Relaxed structures: P-3m1 La2O3(0001) on Pn-3m Ag2O(100)

5 cells of La2O3(0001) on 3 of Ag2O(100), with [1-100] along [011]; the film is strained by +2.2% and −1.6% in the plane and −0.2% along its normal. The learned potential PET-MAD placed the film on the substrate, for up to three pairs of terminations. DFT then relaxed up to 6 Å on each side of the interface, with the rest of the substrate held and the rest of the film rigid, and the same atoms of each slab alone.

The interface (60 Ag, 30 La and 75 O atoms), relaxed in r2SCAN+rVV10:
165
Lattice="4.7286 4.7286 0 -9.4571 4.7286 0 0 0 53.76" pbc="T T F"
Ag -1.149 1.167 7.067
Ag -5.878 5.896 7.067
Ag -1.149 5.896 7.067
O -2.673 2.689 7.293
O 2.056 2.689 7.293
O -2.673 7.417 7.293
Ag 1.121 1.397 8.564
Ag -6.111 3.624 8.565
Ag -1.382 3.624 8.565
Ag 3.346 3.624 8.565
Ag -3.608 6.126 8.564
Ag 1.121 6.126 8.564
O 0.004 0.011 9.653
O -4.724 4.739 9.653
O 0.004 4.739 9.653
Ag -1.169 1.176 10.884
Ag -3.551 3.559 10.868
Ag 1.177 3.559 10.868
Ag -5.897 5.904 10.884
Ag -1.169 5.904 10.884
Ag -3.551 8.288 10.868
O -2.364 2.364 12.063
O 2.364 2.364 12.063
O -2.364 7.093 12.063
Ag 1.182 1.182 13.245
Ag -5.911 3.546 13.245
Ag -1.182 3.546 13.245
Ag 3.546 3.546 13.245
Ag -3.546 5.911 13.245
Ag 1.182 5.911 13.245
O 0 0 14.427
O -4.729 4.729 14.427
O 0 4.729 14.427
Ag -1.182 1.182 15.61
Ag -3.546 3.546 15.61
Ag 1.182 3.546 15.61
Ag -5.911 5.911 15.61
Ag -1.182 5.911 15.61
Ag -3.546 8.275 15.61
O -2.364 2.364 16.792
O 2.364 2.364 16.792
O -2.364 7.093 16.792
Ag 1.182 1.182 17.974
Ag -5.911 3.546 17.974
Ag -1.182 3.546 17.974
Ag 3.546 3.546 17.974
Ag -3.546 5.911 17.974
Ag 1.182 5.911 17.974
O 0 0 19.156
O -4.729 4.729 19.156
O 0 4.729 19.156
Ag -1.182 1.182 20.338
Ag -3.546 3.546 20.338
Ag 1.182 3.546 20.338
Ag -5.911 5.911 20.338
Ag -1.182 5.911 20.338
Ag -3.546 8.275 20.338
O -2.364 2.364 21.52
O 2.364 2.364 21.52
O -2.364 7.093 21.52
Ag 1.182 1.182 22.702
Ag -5.911 3.546 22.702
Ag -1.182 3.546 22.702
Ag 3.546 3.546 22.702
Ag -3.546 5.911 22.702
Ag 1.182 5.911 22.702
O 0 0 23.885
O -4.729 4.729 23.885
O 0 4.729 23.885
Ag -5.965 6.059 24.89
Ag -3.434 3.558 24.985
Ag -1.422 5.75 25.038
Ag -3.685 8.072 25.014
Ag -1.137 1.25 25.079
Ag 1.289 3.61 25.068
O -2.283 2.457 26.268
O -2.807 6.695 26.263
O -6.853 7.282 26.299
Ag -5.885 3.616 26.382
Ag 0.687 6.236 27.08
Ag -5.433 8.65 27.29
Ag -8.014 5.807 27.412
Ag -4.493 5.849 27.402
Ag -1.301 3.946 27.453
Ag 1.406 3.786 27.964
O -5.814 4.389 28.542
O -0.28 5.308 28.738
Ag -2.695 7.659 28.698
O 0.064 0.377 28.82
Ag -3.784 3.604 28.838
O -1.986 3.035 29.83
O -3.976 6.308 29.815
O 2.209 3.609 30.008
La 0.29 2.309 30.577
La 1.522 5.842 30.654
La -2.013 5.372 30.91
La -4.948 8.246 30.887
La -5.785 4.601 31.045
O -0.384 7.067 31.105
O -8.018 5.191 31.285
O -1.279 0.904 32.046
O -0.006 4.285 32.007
O -3.527 4.332 32.415
O -5.92 6.725 32.422
O -2.639 7.581 32.587
La -7.879 5.125 33.845
La -0.426 7.135 33.831
La -1.381 3.263 33.886
La 2.458 4.163 33.903
La -4.073 6.18 33.932
O -2.978 1.628 34.469
O 0.824 2.579 34.472
O -5.763 4.506 34.554
O -1.832 5.43 34.576
O -4.842 8.427 34.574
O -1.302 3.293 36.345
O 2.481 4.239 36.345
O -7.921 5.184 36.345
O -4.139 6.13 36.345
O -0.356 7.076 36.345
La -2.908 1.686 36.998
La 0.875 2.632 36.998
La -5.745 4.523 36.998
La -1.962 5.469 36.998
La -4.799 8.306 36.998
O -0.68 1.073 38.486
O -3.518 3.91 38.486
O 0.265 4.856 38.486
O -6.355 6.747 38.486
O -2.572 7.693 38.486
La -1.288 3.305 39.974
La 2.495 4.251 39.974
La -7.908 5.197 39.974
La -4.125 6.143 39.974
La -0.343 7.088 39.974
O -2.896 1.698 40.628
O 0.887 2.644 40.628
O -5.733 4.535 40.628
O -1.95 5.481 40.628
O -4.787 8.318 40.628
O -1.28 3.312 42.392
O 2.503 4.258 42.392
O -7.9 5.204 42.392
O -4.117 6.15 42.392
O -0.334 7.095 42.392
La -2.89 1.706 43.061
La 0.893 2.651 43.061
La -5.727 4.543 43.061
La -1.944 5.489 43.061
La -4.782 8.326 43.061
O -0.634 1.115 44.552
O -3.471 3.952 44.552
O 0.311 4.898 44.552
O -6.308 6.789 44.552
O -2.526 7.735 44.552
La -1.19 3.409 46.092
La 2.593 4.355 46.092
La -7.81 5.3 46.092
La -4.027 6.246 46.092
La -0.244 7.192 46.092
O -2.796 1.798 46.711
O 0.987 2.744 46.711
O -5.633 4.635 46.711
O -1.851 5.581 46.711
O -4.688 8.418 46.711

The strained slab of P-3m1 La2O3(0001) alone (30 La and 45 O atoms), relaxed in r2SCAN+rVV10:
75
Lattice="4.7286 4.7286 0 -9.4571 4.7286 0 0 0 30.24" pbc="T T F"
O 2.431 4.162 6.948
O -1.352 3.218 6.951
O -7.971 5.109 6.959
O -4.19 6.054 6.952
O -0.406 7 6.957
La -2.95 1.614 7.552
La 0.83 2.564 7.553
La -5.788 4.452 7.555
La -2.007 5.398 7.553
La -4.844 8.235 7.552
O -0.692 1.048 9.059
O -3.522 3.886 9.061
O 0.262 4.827 9.059
O -6.36 6.725 9.062
O -2.579 7.665 9.062
La -1.276 3.293 10.543
La 2.508 4.239 10.543
La -7.895 5.186 10.543
La -4.111 6.132 10.543
La -0.329 7.077 10.543
O -2.88 1.69 11.197
O 0.903 2.635 11.196
O -5.717 4.527 11.195
O -1.932 5.473 11.197
O -4.77 8.311 11.197
O -1.262 3.307 12.984
O 2.521 4.252 12.984
O -7.882 5.198 12.984
O -4.099 6.144 12.984
O -0.316 7.089 12.984
La -2.868 1.7 13.636
La 0.914 2.646 13.636
La -5.706 4.537 13.636
La -1.923 5.483 13.636
La -4.76 8.32 13.636
O -0.641 1.087 15.125
O -3.478 3.924 15.125
O 0.305 4.87 15.125
O -6.315 6.761 15.125
O -2.532 7.707 15.125
La -1.249 3.319 16.612
La 2.534 4.265 16.612
La -7.869 5.211 16.612
La -4.086 6.156 16.612
La -0.303 7.102 16.612
O -2.856 1.712 17.267
O 0.927 2.658 17.267
O -5.693 4.549 17.267
O -1.91 5.495 17.267
O -4.748 8.332 17.267
O -1.24 3.326 19.031
O 2.542 4.272 19.031
O -7.86 5.218 19.031
O -4.077 6.163 19.031
O -0.295 7.109 19.031
La -2.851 1.72 19.7
La 0.932 2.665 19.7
La -5.688 4.557 19.7
La -1.905 5.502 19.7
La -4.742 8.339 19.7
O -0.595 1.129 21.191
O -3.432 3.966 21.191
O 0.351 4.911 21.191
O -6.269 6.803 21.191
O -2.486 7.748 21.191
La -4.933 2.477 22.731
La -1.15 3.423 22.731
La 2.633 4.369 22.731
La -7.77 5.314 22.731
La -3.987 6.26 22.731
O -2.757 1.812 23.349
O 1.026 2.758 23.349
O -5.594 4.649 23.349
O -1.811 5.595 23.349
O -4.648 8.432 23.349
